Relaxed structures: Fm-3m Pd(111) on R-3m MgB9N(0001)

4 cells of Pd(111) on 1 of MgB9N(0001), with [1-10] along [1-210]; the film is strained by −0.7% and −0.7% in the plane and +0.8% along its normal. The learned potential PET-MAD placed the film on the substrate, for up to three pairs of terminations. DFT then relaxed up to 6 Å on each side of the interface, with the rest of the substrate held and the rest of the film rigid, and the same atoms of each slab alone.

The interface (B54Mg6N6Pd24), relaxed in r2SCAN+rVV10:
90
Lattice="5.4759 0 0 -2.7379 4.7423 0 0 0 44.8" pbc="T T F"
Mg 5.45 0.011 6.566
B 2.739 0.655 6.675
B 1.937 2.05 6.674
B 3.545 2.05 6.662
B -0.872 2.657 7.813
B 0.871 2.66 7.815
B 0 4.17 7.814
N 0.001 0 8.63
B 0.001 1.488 8.901
B -1.448 3.998 8.9
B 1.45 3.998 8.902
B 2.738 0.099 9.514
B 1.456 2.321 9.514
B 4.023 2.322 9.514
N 2.739 1.581 9.861
B 0.001 2.143 10.564
B -0.882 3.671 10.564
B 0.884 3.672 10.564
B 0 1.006 11.813
B -1.867 4.239 11.813
B 1.867 4.239 11.813
Mg 2.738 1.581 11.954
Mg 0 3.162 13.115
B 0.871 0.503 13.257
B 4.604 0.503 13.257
B 2.738 3.736 13.257
B 1.853 1.07 14.512
B 3.623 1.07 14.512
B 2.738 2.603 14.512
N 0 3.162 15.201
B -1.283 2.421 15.541
B 1.283 2.421 15.541
B 0 4.643 15.541
B 1.283 0.741 16.183
B 4.193 0.741 16.183
B 2.738 3.26 16.183
N 0 0 16.523
B 2.738 0.559 17.213
B 1.853 2.092 17.213
B 3.623 2.092 17.213
B -0.871 2.658 18.467
B 0.871 2.658 18.467
B 0 4.168 18.467
Mg 0 0 18.609
Mg 2.738 1.581 19.77
B 0 2.155 19.912
B -0.871 3.665 19.912
B 0.871 3.665 19.912
B 0 1.014 21.157
B -1.86 4.236 21.157
B 1.86 4.236 21.157
N 2.738 1.581 21.86
B 1.454 0.84 22.199
B 4.022 0.84 22.2
B 2.738 3.063 22.199
B 0 1.674 22.819
B -1.289 3.906 22.819
B 1.289 3.906 22.818
N -0.001 3.162 23.037
B 0.9 0.521 23.902
B 4.575 0.52 23.903
B 2.737 3.703 23.902
Mg 0.009 3.167 25.001
B 1.848 1.061 25.255
B 3.631 1.067 25.257
B 2.745 2.613 25.253
Pd 0.007 0.001 26.789
Pd 2.749 0.014 26.972
Pd 1.399 2.358 26.969
Pd 4.104 2.361 26.969
Pd -0.005 1.578 29.204
Pd -1.387 3.965 29.205
Pd 1.372 3.963 29.204
Pd 2.734 1.587 29.305
Pd 1.357 0.792 31.517
Pd 4.106 0.794 31.52
Pd -0.003 3.167 31.469
Pd 2.733 3.175 31.518
Pd -1.362 2.37 33.767
Pd 1.375 2.37 33.767
Pd -2.732 4.741 33.767
Pd 0.006 4.741 33.767
Pd 0.007 1.576 36.01
Pd 2.745 1.576 36.01
Pd -1.362 3.947 36.01
Pd 1.376 3.947 36.01
Pd 1.378 0.788 38.281
Pd 4.116 0.788 38.281
Pd 0.009 3.16 38.281
Pd 2.747 3.16 38.281

The strained slab of Fm-3m Pd(111) alone (Pd24), relaxed in r2SCAN+rVV10:
24
Lattice="5.4759 0 0 -2.7379 4.7423 0 0 0 25.6" pbc="T T F"
Pd -0.002 0.012 7.166
Pd 2.737 0.011 7.167
Pd -1.371 2.383 7.168
Pd 1.367 2.383 7.167
Pd -0.002 1.585 9.438
Pd 2.737 1.583 9.438
Pd -1.37 3.956 9.438
Pd 1.368 3.955 9.437
Pd 1.366 0.792 11.678
Pd 4.104 0.791 11.678
Pd -0.003 3.163 11.677
Pd 2.735 3.163 11.678
Pd -0.002 0.003 13.919
Pd 2.736 0.003 13.919
Pd -1.371 2.374 13.919
Pd 1.367 2.374 13.919
Pd -0.001 1.58 16.162
Pd 2.737 1.58 16.162
Pd -1.37 3.951 16.162
Pd 1.368 3.951 16.162
Pd 1.37 0.793 18.434
Pd 4.108 0.793 18.434
Pd 0.001 3.164 18.434
Pd 2.739 3.164 18.434
